Relaxed point defects in K3SmSb2O6 (P-3m1)

Each is one defect in a periodic cell, named by the atoms that it adds and removes. Nearby atoms may have rearranged, and its site needn't be the most stable one. Unless it was free, the lattice is the bulk crystal's, which may come from another functional.

One Sb vacancy (K18O36Sb11Sm6, charge -3), relaxed in r2SCAN:
71
Lattice="9.1782 5.299 0 0 10.5981 0 0 0 14.2555" pbc="T T T"
K 0.001 0.115 0.049
K 2.957 5.24 0.048
K 6.219 10.54 0.051
Sb 2.962 1.83 1.191
Sb 6.224 7.118 1.194
Sb 9.171 12.245 1.192
O 4.653 6.189 1.768
O 4.549 11.531 1.772
O 9.161 14.069 1.77
O 3.141 3.444 2.239
O 7.534 6.154 2.238
O 1.507 6.326 2.219
O 6.002 8.736 2.227
O 1.67 11.428 2.222
O 7.685 11.596 2.244
K 6.118 3.532 2.5
K 3.057 8.833 2.492
K 0 3.532 3.523
Sm 3.174 5.381 3.61
Sm 0.014 10.456 3.61
Sm 5.991 10.657 3.613
K 2.741 1.981 4.702
K 6.466 7.233 4.704
K 9.154 11.982 4.704
O 4.982 4.74 4.933
O 3.606 7.266 4.912
O 1.428 9.139 4.918
O 4.141 10.089 4.913
O 5.642 12.545 4.932
O 7.729 14.514 4.928
O 0.042 1.401 5.021
O 1.824 4.634 5.021
O 7.312 9.861 5.025
Sb 6.119 3.535 5.883
Sb 3.06 8.831 5.865
K 3.141 5.352 7.046
K 0.005 10.5 7.047
K 6.031 10.642 7.048
Sb 3.059 1.768 8.344
Sb -0.001 7.063 8.344
Sb 6.121 7.065 8.344
O 1.605 0.93 9.316
O 3.053 3.445 9.316
O 1.454 6.222 9.31
O 7.578 6.231 9.312
O 6.127 8.743 9.317
O 7.731 11.517 9.318
O 4.693 6.241 9.365
O 0 8.713 9.365
O 4.489 11.54 9.362
K -0.001 3.533 9.535
K 6.118 3.533 9.64
K 3.059 8.832 9.635
Sm 0 -0.001 10.68
Sm 3.06 5.3 10.679
Sm 6.119 10.598 10.681
K 3.049 1.773 11.737
K -0.001 7.052 11.739
K 6.131 7.072 11.739
O 1.438 4.367 12.008
O 9.177 7.167 12.011
O 7.733 9.663 12.019
O 4.65 4.343 12.058
O 7.551 4.398 12.055
O 3.027 7.158 12.055
O 4.523 9.644 12.055
O 1.622 9.696 12.058
O 6.147 12.457 12.055
Sb 0.001 3.532 13.005
Sb 6.117 3.533 13.035
Sb 3.058 8.832 13.034

One Sb vacancy (K18O36Sb11Sm6, charge -2, atomic moments summing to 0.9 μB), relaxed in r2SCAN:
71
Lattice="9.1782 5.299 0 0 10.5981 0 0 0 14.2555" pbc="T T T"
K 3.013 5.277 0.033
K 9.177 5.35 0.037
K 6.161 10.57 0.036
Sb 3.005 1.815 1.208
Sb 6.188 7.089 1.206
Sb 9.156 12.292 1.202
O 4.761 6.023 1.937
O 4.641 11.712 1.946
O 8.95 14.059 1.94
O 2.911 3.462 2.213
O 7.657 6.344 2.216
O 1.571 6.452 2.155
O 5.865 8.733 2.173
O 1.741 11.31 2.168
O 7.782 11.389 2.217
K 6.118 3.534 2.535
K 3.056 8.831 2.502
K -0.001 3.53 3.175
Sm 3.118 5.387 3.581
Sm 0.042 10.504 3.591
Sm 6.018 10.604 3.592
K 2.823 2.047 4.687
K 6.481 7.128 4.69
K 9.048 12.037 4.683
O 1.615 4.721 4.945
O 3.607 7.238 4.915
O 1.408 9.152 4.918
O 4.168 10.1 4.925
O 0.209 1.538 4.951
O 4.63 4.29 4.964
O 7.514 4.436 4.974
O 7.359 9.65 4.955
O 6.198 12.465 4.975
Sb 6.111 3.534 5.925
Sb 3.059 8.828 5.855
K 0.011 0.018 7.058
K 3.04 5.298 7.057
K 6.13 10.581 7.061
Sb 6.116 7.058 8.345
Sb 3.07 12.361 8.347
Sb 9.177 12.372 8.346
O 3.047 3.443 9.314
O 1.457 6.233 9.307
O 4.681 6.222 9.34
O 7.582 6.239 9.313
O 6.116 8.738 9.314
O 1.614 11.522 9.313
O 4.513 11.536 9.339
O 7.738 11.51 9.318
O 9.17 14.033 9.341
K 0 3.533 9.596
K 6.118 3.533 9.647
K 3.059 8.833 9.632
Sm 0.001 0.002 10.685
Sm 3.058 5.297 10.684
Sm 6.124 10.595 10.686
K 3.057 1.77 11.738
K 6.125 7.066 11.742
K 9.177 12.359 11.74
O 0.007 1.862 12.044
O 1.442 4.374 12.041
O 7.728 9.66 12.05
O 4.656 4.353 12.064
O 7.561 4.387 12.062
O 3.055 7.155 12.062
O 1.61 9.675 12.067
O 4.514 9.666 12.063
O 6.137 12.453 12.061
Sb 0.002 3.531 13.028
Sb 3.061 8.832 13.034
Sb 6.119 14.129 13.036

One interstitial K atom (K19O36Sb12Sm6, charge +1), relaxed in r2SCAN:
73
Lattice="9.1782 5.299 0 0 10.5981 0 0 0 14.2555" pbc="T T T"
K 4.587 4.221 0.764
Sb 2.89 1.701 1.299
Sb 6.051 7.12 1.281
Sb 9.064 12.4 1.313
O 2.666 3.43 2.202
O 4.561 6.268 2.225
O 5.951 8.829 2.153
O 4.536 11.794 2.197
O 8.96 14.091 2.223
O 7.506 6.326 2.284
O 1.386 6.364 2.298
O 1.608 11.301 2.3
O 7.655 11.5 2.265
K 2.964 8.779 2.593
K 9.053 8.85 2.588
K 6.352 13.942 2.83
Sm 6.015 10.595 3.621
Sm 2.933 5.299 3.665
Sm 9.099 5.301 3.669
K 6.024 7.038 4.648
K 2.973 1.778 4.659
K 9.127 12.331 4.712
O 4.558 4.225 4.916
O 7.593 9.53 4.932
O 4.351 9.752 4.936
O 0.083 1.841 5.026
O 1.322 4.474 5.045
O 3.125 7.109 5.047
O 1.458 9.495 4.997
O 7.453 4.437 5.056
O 6.19 12.418 5.067
Sb 6.019 3.52 5.986
Sb 2.994 8.814 5.956
Sb 9.081 8.824 5.96
K 6.134 10.52 7.118
K 0.036 10.554 7.141
K 3.092 5.242 7.189
Sb 0.144 6.981 8.325
Sb 6.172 6.959 8.323
Sb 3.168 12.363 8.318
O 7.726 6.254 9.224
O 7.883 11.35 9.226
O 1.746 11.429 9.227
O 4.64 11.492 9.208
O 1.611 6.203 9.334
O 6.08 8.648 9.251
O 0.048 8.666 9.278
O 3.128 3.375 9.395
O 4.834 6.028 9.37
K 6.247 14.06 9.541
K 0.099 3.489 9.632
K 3.142 8.786 9.626
Sm 6.208 10.498 10.585
Sm 0.131 10.582 10.598
Sm 3.186 5.23 10.736
K 0.093 7.016 11.626
K 6.232 7.012 11.701
K 3.154 12.303 11.701
O 6.324 12.416 11.797
O 7.628 4.452 11.876
O 0.137 1.816 12.025
O 3.194 7.163 12.046
O 4.547 9.769 12.043
O 1.452 4.429 12.084
O 1.633 9.623 12.078
O 7.716 9.553 12.069
O 4.714 4.255 12.333
Sb 6.395 13.991 12.863
Sb 0.034 3.472 13.007
Sb 3.145 8.857 13
K 2.435 5.741 14.151
K 6.129 10.615 14.229
K 9.163 15.878 14.241

One interstitial Sm atom (K18O36Sb12Sm7, charge +3), loosely relaxed in r2SCAN:
73
Lattice="9.1782 5.299 0 0 10.5981 0 0 0 14.2555" pbc="T T T"
K 3.072 5.383 0.078
K 9.164 5.383 0.079
Sm 6.121 10.891 0.11
Sb 2.993 1.872 1.199
Sb 0.059 7.168 1.203
Sb 6.115 6.965 1.369
O 6.123 8.959 1.475
O 4.653 11.565 1.796
O 7.581 11.564 1.811
O 3.166 3.495 2.232
O 9.073 14.093 2.233
O 1.361 6.239 2.283
O 1.694 11.54 2.285
O 4.63 6.522 2.489
O 7.6 6.514 2.487
K 0.074 3.553 2.556
K 6.116 3.556 2.592
K 2.974 8.852 2.555
Sm 6.115 10.589 3.537
Sm 0.019 0.04 3.68
Sm 3.034 5.339 3.679
K 2.989 1.842 4.668
K 0.061 7.139 4.668
K 6.116 6.977 4.815
O 4.522 9.625 4.765
O 7.708 9.633 4.772
O 6.112 12.424 4.816
O 1.435 4.376 5.001
O 4.659 4.361 5.009
O 1.619 9.678 5.003
O 7.575 14.956 5.013
O 0.052 1.845 5.109
O 2.994 7.142 5.111
Sb 3.123 8.887 5.914
Sb 9.109 8.889 5.914
Sb 6.115 14.057 5.898
K 6.118 10.648 7.081
K 3.015 5.285 7.154
K 0.043 10.586 7.155
Sb 3.098 1.797 8.443
Sb 6.123 7.272 8.408
Sb 9.144 12.398 8.442
O 4.646 6.223 9.125
O 7.594 6.219 9.13
O 1.605 1.011 9.38
O 3.086 3.487 9.381
O 1.457 6.305 9.376
O 9.163 14.088 9.38
O 4.527 11.553 9.485
O 7.714 11.56 9.487
K 6.12 14.037 9.53
K 3.021 8.842 9.649
K 0.046 3.543 9.652
O 6.123 8.65 9.816
Sm 0.03 0.062 10.686
Sm 3.034 5.361 10.684
Sm 6.122 10.69 10.78
K 6.116 6.09 11.181
K 3.068 1.85 11.808
K 9.174 12.452 11.808
O 1.38 4.512 12.021
O 1.685 9.805 12.02
O 4.625 4.252 12.129
O 3.387 7.335 12.057
O 8.853 7.337 12.061
O 7.613 14.852 12.127
O 6.118 12.364 12.499
O 4.55 10.044 12.696
O 7.697 10.048 12.701
K 6.127 8.09 12.794
Sb 0.094 3.617 13.142
Sb 2.975 8.913 13.14
Sb 6.12 3.593 13.182

One interstitial Sm atom (K18O36Sb12Sm7, charge +2, atomic moments summing to 0.5 μB), loosely relaxed in r2SCAN:
73
Lattice="9.1782 5.299 0 0 10.5981 0 0 0 14.2555" pbc="T T T"
K 9.117 5.345 0.078
K 3.122 5.387 0.066
Sm 6.184 11.015 0.095
Sb 3 1.875 1.196
Sb 0.027 7.162 1.184
Sb 6.127 7.044 1.342
O 6.1 9.034 1.554
O 4.677 11.616 1.805
O 7.667 11.437 1.916
O 3.14 3.499 2.233
O 9.071 14.085 2.242
O 1.38 6.268 2.28
O 1.708 11.528 2.28
O 4.646 6.52 2.45
O 7.593 6.517 2.47
K 2.968 8.842 2.545
K 0.057 3.598 2.556
K 6.123 3.584 2.554
Sm 6.116 10.582 3.529
Sm 3.032 5.361 3.646
Sm 0.013 0.044 3.659
K 2.998 1.852 4.649
K 0.039 7.13 4.634
K 6.114 6.99 4.793
O 4.51 9.631 4.787
O 7.692 9.624 4.821
O 6.105 12.44 4.815
O 1.433 4.386 4.99
O 4.656 4.383 5.004
O 7.572 4.375 5.012
O 1.605 9.686 5.008
O 0.059 1.847 5.104
O 2.988 7.149 5.103
Sb 3.105 8.889 5.92
Sb 9.125 8.885 5.923
Sb 6.108 14.071 5.891
K 6.115 10.651 7.074
K 3.02 5.293 7.152
K 0.025 10.585 7.159
Sb 3.072 1.781 8.417
Sb 6.125 7.263 8.436
Sb 9.156 12.387 8.443
O 4.649 6.211 9.144
O 7.596 6.213 9.159
O 3.061 3.479 9.341
O 1.598 0.992 9.379
O 1.459 6.288 9.383
O 0.008 8.785 9.368
O 4.518 11.533 9.432
O 7.713 11.559 9.476
K 6.105 14.006 9.592
K 0.047 3.542 9.678
K 3.02 8.83 9.677
O 6.12 8.633 9.848
Sm 0.029 0.04 10.71
Sm 3.052 5.326 10.708
Sm 6.105 10.714 10.781
K 6.114 6.031 11.229
K 3.094 1.847 11.804
K 9.168 12.459 11.839
O 1.383 4.487 12.022
O 1.693 9.789 12.035
O 4.607 4.179 12.061
O 3.402 7.328 12.072
O 8.855 7.334 12.082
O 7.641 14.795 12.099
O 5.992 12.378 12.381
K 6.14 8.12 12.726
O 4.554 10.054 12.706
O 7.717 10.078 12.7
Sb 0.094 3.621 13.16
Sb 6.143 3.583 13.224
Sb 2.993 8.911 13.161

One interstitial Sb atom (K18O36Sb13Sm6, charge +3), loosely relaxed in r2SCAN:
73
Lattice="9.1782 5.299 0 0 10.5981 0 0 0 14.2555" pbc="T T T"
Sb 6.128 10.876 0.598
Sb 3.027 1.885 1.177
Sb 0.052 7.184 1.178
Sb 6.127 7.078 1.361
O 6.128 9.139 1.702
O 4.741 11.558 1.887
O 7.517 11.551 1.883
O 3.21 3.488 2.217
O 9.041 14.08 2.226
O 1.315 6.241 2.272
O 1.761 11.546 2.274
O 7.604 6.578 2.447
O 4.659 6.583 2.462
K 0.098 3.579 2.578
K 6.127 3.616 2.595
K 2.979 8.877 2.579
Sm 0.031 0.069 3.662
Sm 3.049 5.367 3.662
Sm 6.129 10.613 3.826
K 3.006 1.884 4.703
K 0.071 7.183 4.705
K 6.136 7.01 4.815
O 7.756 9.643 4.889
O 4.494 9.653 4.885
O 6.145 12.502 4.915
O 1.47 4.385 4.969
O 4.676 4.411 4.961
O 7.571 4.432 4.965
O 1.602 9.682 4.971
O 0.094 1.868 5.061
O 2.986 7.166 5.063
Sb 6.128 3.58 5.929
Sb 0.026 3.572 5.956
Sb 3.05 8.872 5.954
K 3.016 5.313 7.185
K 0.037 10.614 7.185
K 6.116 10.609 7.24
Sb 6.104 7.194 8.343
Sb 3.024 1.832 8.377
Sb 0 7.13 8.375
O 4.64 6.21 9.161
O 7.563 6.194 9.151
O 4.532 11.572 9.243
O 3.076 3.502 9.349
O 7.681 11.574 9.263
O 9.147 14.101 9.345
O 1.61 0.987 9.392
O 1.423 6.284 9.376
O 6.116 8.693 9.587
K 6.101 14.065 9.565
K 3.053 8.925 9.698
K 9.156 8.922 9.695
Sm 3.034 5.369 10.678
Sm 9.167 5.364 10.677
Sm 6.097 10.736 10.693
K 6.108 6.267 11.284
K 3.092 1.886 11.724
K 9.106 12.484 11.726
O 6.085 12.541 12.009
O 1.536 4.391 12.092
O 3.28 7.287 12.098
O 8.896 7.29 12.09
O 1.463 9.682 12.109
O 4.613 4.389 12.193
O 4.332 10.024 12.162
O 7.846 10.031 12.206
O 7.585 14.974 12.184
K 6.083 8.379 12.83
Sb 0.053 3.655 13.055
Sb 2.964 8.962 13.051
Sb 6.098 14.114 13.086
K 3.074 5.41 14.24
K 9.134 5.41 14.242

One interstitial Sb atom (K18O36Sb13Sm6, charge +2, atomic moments summing to 0.6 μB), loosely relaxed in r2SCAN:
73
Lattice="9.1782 5.299 0 0 10.5981 0 0 0 14.2555" pbc="T T T"
Sb 5.45 11.961 0.311
Sb 9.015 12.41 1.174
Sb 2.662 1.86 1.286
Sb 5.876 6.941 1.373
O 7.088 11.702 1.54
O 5.997 8.689 2.243
O 4.265 11.612 2.175
O 1.321 0.932 2.275
O 2.753 3.496 2.26
O 4.309 6.273 2.26
O 8.911 13.98 2.266
O 0.854 6.023 2.378
O 7.262 6.073 2.371
K 8.988 8.735 2.608
K 2.893 8.88 2.572
K 5.895 3.695 2.67
Sm 5.931 10.562 3.616
Sm 2.767 5.315 3.675
Sm 8.952 5.27 3.69
K 2.857 1.792 4.682
K 5.904 7.021 4.713
K 9.014 12.441 4.738
O 5.934 12.48 4.849
O 4.525 4.45 4.942
O 4.403 9.637 4.916
O 7.673 9.847 4.854
O 2.796 7.2 4.97
O 8.9 7.186 4.969
O 1.507 9.769 4.983
O 1.379 4.259 5.133
O 7.448 4.326 5.115
Sb 5.905 3.5 5.93
Sb 2.929 8.872 5.933
Sb 8.957 8.858 5.943
K 0.022 0.076 7.147
K 3.063 5.364 7.148
K 6.153 10.695 7.169
Sb 0.148 7.107 8.346
Sb 6.301 7.187 8.325
Sb 3.301 12.417 8.338
O 3.21 3.538 9.206
O 0.216 8.834 9.199
O 1.804 11.601 9.241
O 4.847 6.319 9.257
O 7.753 6.353 9.302
O 6.254 8.867 9.3
O 1.578 6.273 9.353
O 4.715 11.664 9.44
O 7.828 11.713 9.357
K 0.246 3.563 9.574
K 3.249 8.878 9.632
K 6.319 14.225 9.566
Sm 3.268 5.357 10.615
Sm 0.249 10.65 10.594
Sm 6.338 10.652 10.702
K 6.295 7.05 11.593
K 0.214 7.145 11.698
K 3.215 12.422 11.681
O 4.894 4.308 11.942
O 8.09 9.666 11.882
O 7.823 14.948 11.906
O 1.825 4.291 12.036
O 1.835 9.685 12.002
O 0.261 1.802 12.1
O 3.296 7.148 12.106
O 4.79 9.658 12.132
O 6.455 12.422 12.58
Sb 0.325 3.531 12.932
Sb 6.38 3.783 13.021
Sb 3.25 8.855 13.019
K 6.679 9.358 13.991
K 3.107 5.289 14.224
K 0.06 10.57 14.216

O in place of one K atom (K17O37Sb12Sm6, charge +1), relaxed in r2SCAN:
72
Lattice="9.1782 5.299 0 0 10.5981 0 0 0 14.2555" pbc="T T T"
K 2.904 5.216 0.064
K 9.173 5.486 0.065
K 6.221 10.541 0.074
O 0.16 3.424 0.462
Sb 3.04 1.78 1.32
Sb 6.103 7.078 1.311
Sb 9.163 12.374 1.313
O 4.565 6.19 2.078
O 4.577 11.486 2.086
O 9.165 14.151 2.073
O 3.226 3.405 2.317
O 7.426 6.114 2.309
O 1.474 6.408 2.321
O 5.945 8.722 2.287
O 1.72 11.401 2.307
O 7.654 11.697 2.286
K 6.104 3.546 2.52
K 3.043 8.844 2.518
Sm 3.028 5.298 3.562
Sm 9.166 5.33 3.559
Sm 6.114 10.604 3.568
K 6.086 7.068 4.641
K 3.069 12.361 4.649
K 9.159 12.395 4.643
O 4.684 4.438 4.976
O 3.143 7.146 4.988
O 1.555 9.613 4.968
O 4.483 9.752 5.007
O 6.051 12.443 5.006
O 7.614 14.923 4.988
O 0.005 1.788 5.088
O 1.506 4.428 5.097
O 7.654 9.706 5.063
Sb 9.166 8.841 5.838
Sb 6.113 3.548 5.907
Sb 3.046 8.835 5.904
K 3.111 5.323 7.149
K 0.008 10.545 7.146
K 6.087 10.617 7.154
Sb 3.057 1.768 8.368
Sb 0.011 7.029 8.367
Sb 6.153 7.072 8.367
O 3.068 3.446 9.322
O 1.482 6.207 9.304
O 4.692 6.239 9.319
O 7.6 6.204 9.301
O 0.008 8.712 9.315
O 6.172 8.743 9.333
O 1.606 11.516 9.319
O 4.517 11.52 9.314
O 7.746 11.484 9.331
K 0.014 3.523 9.556
K 3.064 8.828 9.666
K 6.125 14.126 9.666
Sm 3.101 5.312 10.691
Sm 0.008 10.551 10.688
Sm 6.105 10.604 10.702
K 3.1 12.34 11.75
K 6.103 7.045 11.76
K 0.009 7.088 11.76
O 9.164 7.118 12.048
O 1.479 4.398 12.058
O 4.657 4.373 12.108
O 7.57 4.385 12.089
O 3.042 7.145 12.094
O 1.602 9.678 12.105
O 4.516 9.663 12.075
O 6.121 12.451 12.076
O 7.689 9.694 12.155
Sb 0.022 3.516 12.875
Sb 3.065 8.829 13.045
Sb 6.123 14.125 13.045

O in place of one K atom (K17O37Sb12Sm6, charge -1), loosely relaxed in r2SCAN:
72
Lattice="9.1782 5.299 0 0 10.5981 0 0 0 14.2555" pbc="T T T"
K 6.266 10.473 0.034
K 3.117 5.264 0.07
O 8.53 8.864 0.224
Sb 0.013 7.024 1.269
Sb 6.188 7.023 1.27
Sb 3.062 12.297 1.258
O 4.648 11.577 2.108
O 3.055 3.402 2.192
O 4.733 6.079 2.178
O 1.535 6.238 2.183
O 5.94 8.694 2.227
O 7.784 11.444 2.266
O 9.156 13.944 2.311
O 7.578 6.308 2.388
O 1.788 11.413 2.395
K 3.052 8.784 2.527
K 6.169 14.089 2.528
K 0.078 3.446 2.617
Sm 0.025 10.55 3.53
Sm 3.098 5.255 3.56
Sm 6.126 10.545 3.552
K 0.008 7.027 4.617
K 6.121 7.003 4.617
K 3.102 12.333 4.628
O 0.118 1.788 5.032
O 4.628 4.275 5.011
O 1.436 4.407 4.981
O 7.549 4.377 4.984
O 3.174 7.102 4.97
O 1.535 9.52 5.029
O 7.677 9.542 4.984
O 4.45 9.742 4.971
O 6.17 12.396 4.989
Sb 0.015 3.492 5.926
Sb 3.069 8.781 5.926
Sb 6.131 14.081 5.938
K 3.04 5.252 7.121
K 6.087 10.554 7.083
K 9.161 15.828 7.091
Sb 3.02 1.746 8.328
Sb 0.004 6.981 8.334
Sb 6.076 6.994 8.332
O 1.479 1.006 9.218
O 0.156 8.681 9.24
O 7.568 11.656 9.195
O 3.121 3.392 9.349
O 7.492 6.066 9.26
O 4.574 6.268 9.33
O 6.207 8.694 9.254
O 4.386 11.362 9.286
O 1.309 6.009 9.399
K 9.11 8.715 9.456
K 3.073 8.765 9.609
K 6.092 14.088 9.611
Sm 6.074 10.581 10.623
Sm 3.059 5.249 10.719
Sm 0.007 10.499 10.659
K 6.094 6.947 11.74
K 0.011 7.116 11.732
O 7.953 9.919 11.763
K 3.07 12.292 11.753
O 8.999 7.145 11.865
O 1.792 9.728 11.852
O 7.592 14.73 11.873
O 4.734 4.427 12.063
O 2.934 7.086 12.101
O 4.672 9.434 12.065
O 5.938 12.372 12.066
O 1.672 4.141 12.316
Sb 9.122 8.804 12.737
Sb 3.068 8.816 12.981
Sb 6.158 14.072 12.983

O in place of one K atom (K17O37Sb12Sm6, charge -3), loosely relaxed in r2SCAN:
72
Lattice="9.1782 5.299 0 0 10.5981 0 0 0 14.2555" pbc="T T T"
K 3.086 5.253 0.001
Sb 6.144 7.003 1.147
Sb 3.013 12.27 1.233
Sb 9.147 12.312 1.235
O 4.559 11.52 2.137
O 3.027 3.368 2.171
O 1.46 6.189 2.159
O 5.926 8.645 2.237
O 7.736 11.359 2.164
O 7.491 6.206 2.328
K 9.028 8.668 2.345
O 1.693 11.41 2.338
O 4.639 6.122 2.351
O 9.081 13.879 2.356
K 6.089 3.568 2.514
K 3.083 8.697 2.525
Sm 3.046 5.229 3.54
Sm 6.08 10.493 3.513
Sm 9.128 15.836 3.495
K 6.059 6.983 4.542
K 3.022 12.309 4.597
K 9.162 12.267 4.609
O 7.668 9.572 4.945
O 0.03 1.778 4.967
O 4.599 4.234 5.013
O 1.414 4.348 5.02
O 7.534 4.35 5.006
O 3.029 7.089 5.005
O 1.532 9.587 5.014
O 4.449 9.675 4.979
O 6.159 12.366 4.957
Sb 3.02 8.784 5.938
Sb 9.135 8.757 5.911
Sb 6.106 14.039 5.93
K 3.083 5.264 7.128
K 6.149 10.549 7.123
K 0.014 10.586 7.125
Sb 0.061 7.086 8.315
Sb 6.202 7.075 8.339
Sb 3.132 12.339 8.323
O 3.148 3.439 9.248
O 4.747 6.183 9.235
O 1.558 6.289 9.248
O 0.044 8.78 9.229
O 7.663 6.229 9.271
O 6.164 8.745 9.318
O 1.691 11.486 9.28
O 4.61 11.516 9.261
O 7.787 11.542 9.28
K 3.142 8.815 9.649
K 6.169 14.143 9.645
K 0.086 3.552 9.708
Sm 3.121 5.288 10.714
Sm 6.216 10.595 10.731
Sm 0.065 10.617 10.761
K 3.056 1.821 11.744
K 0.087 7 11.731
O 0.101 1.924 11.923
O 1.508 4.42 11.902
K 6.324 7.121 11.902
O 1.705 9.558 11.912
O 7.562 14.917 11.903
O 7.868 9.759 12.009
O 4.686 4.291 12.096
O 3.208 7.132 12.095
O 4.57 9.695 12.069
O 6.162 12.42 12.112
Sb 3.111 8.834 13.013
Sb 6.21 14.132 13.025
Sb 0.031 3.491 13.099
O 7.572 8.071 14.253
K 6.218 10.419 14.251

O in place of one K atom (K17O37Sb12Sm6, charge -2, atomic moments summing to 0.7 μB), loosely relaxed in r2SCAN:
72
Lattice="9.1782 5.299 0 0 10.5981 0 0 0 14.2555" pbc="T T T"
O 7.596 8.049 0.007
K 6.201 10.445 0
Sb 6.187 7.047 1.237
Sb 3.04 12.285 1.245
Sb 9.16 12.344 1.252
O 1.525 6.28 2.143
O 2.945 3.398 2.158
O 4.701 6.063 2.203
O 7.803 11.313 2.182
O 4.624 11.629 2.159
O 5.885 8.679 2.265
O 7.536 6.288 2.393
K 9.11 8.716 2.398
O 1.763 11.365 2.357
O 9.031 13.909 2.366
K 6.132 3.559 2.515
K 3.057 8.753 2.523
Sm 3.06 5.252 3.529
Sm 6.109 10.543 3.547
Sm 9.172 15.852 3.536
K 6.09 7.011 4.608
K 3.056 12.333 4.614
K 9.17 12.307 4.622
O 0.143 1.799 4.994
O 4.608 4.226 4.956
O 1.401 4.441 4.96
O 7.53 4.428 5.025
O 3.174 7.111 4.951
O 1.527 9.516 5.017
O 7.66 9.519 4.952
O 4.438 9.766 4.985
O 6.244 12.4 4.97
Sb 0.004 3.493 5.906
Sb 3.06 8.782 5.928
Sb 6.112 14.079 5.927
K 3.082 5.263 7.124
K 0.019 10.569 7.13
K 6.146 10.553 7.129
Sb 0.039 7.04 8.326
Sb 3.108 12.336 8.327
Sb 6.161 7.042 8.351
O 1.563 1.022 9.235
O 0.211 8.73 9.241
O 3.255 3.419 9.284
O 7.533 6.042 9.267
O 1.428 6.083 9.282
O 4.619 6.331 9.28
O 6.324 8.719 9.307
O 4.48 11.358 9.284
O 7.672 11.659 9.281
K 0.065 3.523 9.648
K 3.112 8.795 9.632
K 6.15 14.115 9.637
Sm 3.1 5.269 10.714
Sm 0.043 10.575 10.723
Sm 6.171 10.573 10.71
K 3.022 1.765 11.735
K 0.069 7.021 11.728
K 6.26 7.062 11.858
O 9.11 7.206 11.865
O 1.812 9.756 11.889
O 7.648 14.716 11.896
O 1.581 4.228 12.013
O 7.903 9.855 12
O 4.783 4.476 12.085
O 2.933 7.112 12.102
O 4.67 9.458 12.064
O 5.929 12.402 12.098
Sb 3.087 8.828 12.995
Sb 9.165 8.762 13.012
Sb 6.193 14.101 13.002
K 3.081 5.252 14.251

O in place of one K atom (K17O37Sb12Sm6, charge +2, atomic moments summing to 0.8 μB), relaxed in r2SCAN:
72
Lattice="9.1782 5.299 0 0 10.5981 0 0 0 14.2555" pbc="T T T"
Sb 0.116 7.16 1.269
Sb 3.164 12.395 1.287
Sb 6.364 7.192 1.464
O 4.926 6.009 1.652
O 5.852 8.863 2.109
O 7.922 11.374 2.101
O 4.763 11.707 2.139
O 3.147 3.507 2.174
O 1.672 6.419 2.153
O 9.118 14.035 2.35
O 7.821 6.579 2.427
O 1.894 11.481 2.388
K 6.251 14.131 2.444
K 0.278 3.626 2.534
K 3.086 8.943 2.464
Sm 3.217 5.358 3.494
Sm 0.184 10.624 3.618
Sm 6.259 10.694 3.573
K 0.123 7.108 4.629
K 3.22 12.438 4.643
K 6.365 7.118 4.798
O 3.481 7.214 4.813
O 4.767 4.361 4.851
O 1.561 4.56 4.868
O 7.803 9.588 4.906
O 6.407 12.527 4.895
O 0.309 1.883 5.046
O 7.642 4.578 4.993
O 1.679 9.521 4.977
O 4.588 9.909 4.968
Sb 0.172 3.62 5.867
Sb 3.251 8.833 5.854
Sb 6.232 14.195 5.864
K 3.134 5.285 7.018
K 0.092 10.522 7.116
K 6.176 10.62 7.118
Sb 6.146 7.043 8.286
Sb 9.137 12.212 8.353
Sb 3.023 12.3 8.359
O 7.486 6.007 9.186
O 4.58 6.298 9.194
O 0.11 8.625 9.226
O 1.523 0.887 9.255
O 6.296 8.657 9.332
O 4.431 11.346 9.295
O 7.613 11.551 9.344
O 3.051 3.343 9.396
O 1.302 5.95 9.371
K 9.141 8.714 9.511
K 6.084 13.973 9.545
K 2.985 8.835 9.555
Sm 3.141 5.312 10.504
Sm 9.11 15.733 10.621
Sm 6.043 10.516 10.677
K 5.935 6.836 11.608
K 9.071 12.394 11.749
O 9.114 7.175 11.763
K 2.97 12.185 11.762
O 7.393 14.811 11.818
O 1.626 9.601 11.888
O 4.52 9.382 12.006
O 4.49 4.309 12.064
O 2.818 6.967 12.064
O 5.885 12.338 12.072
O 7.853 9.846 12.201
Sb 2.956 8.706 12.941
Sb 6.014 14.065 12.939
Sb 8.63 8.385 13.087
O 7.015 7.586 13.93
O 0.844 3.496 14.227
K 2.95 5.2 14.214
K 6.058 10.63 14.236
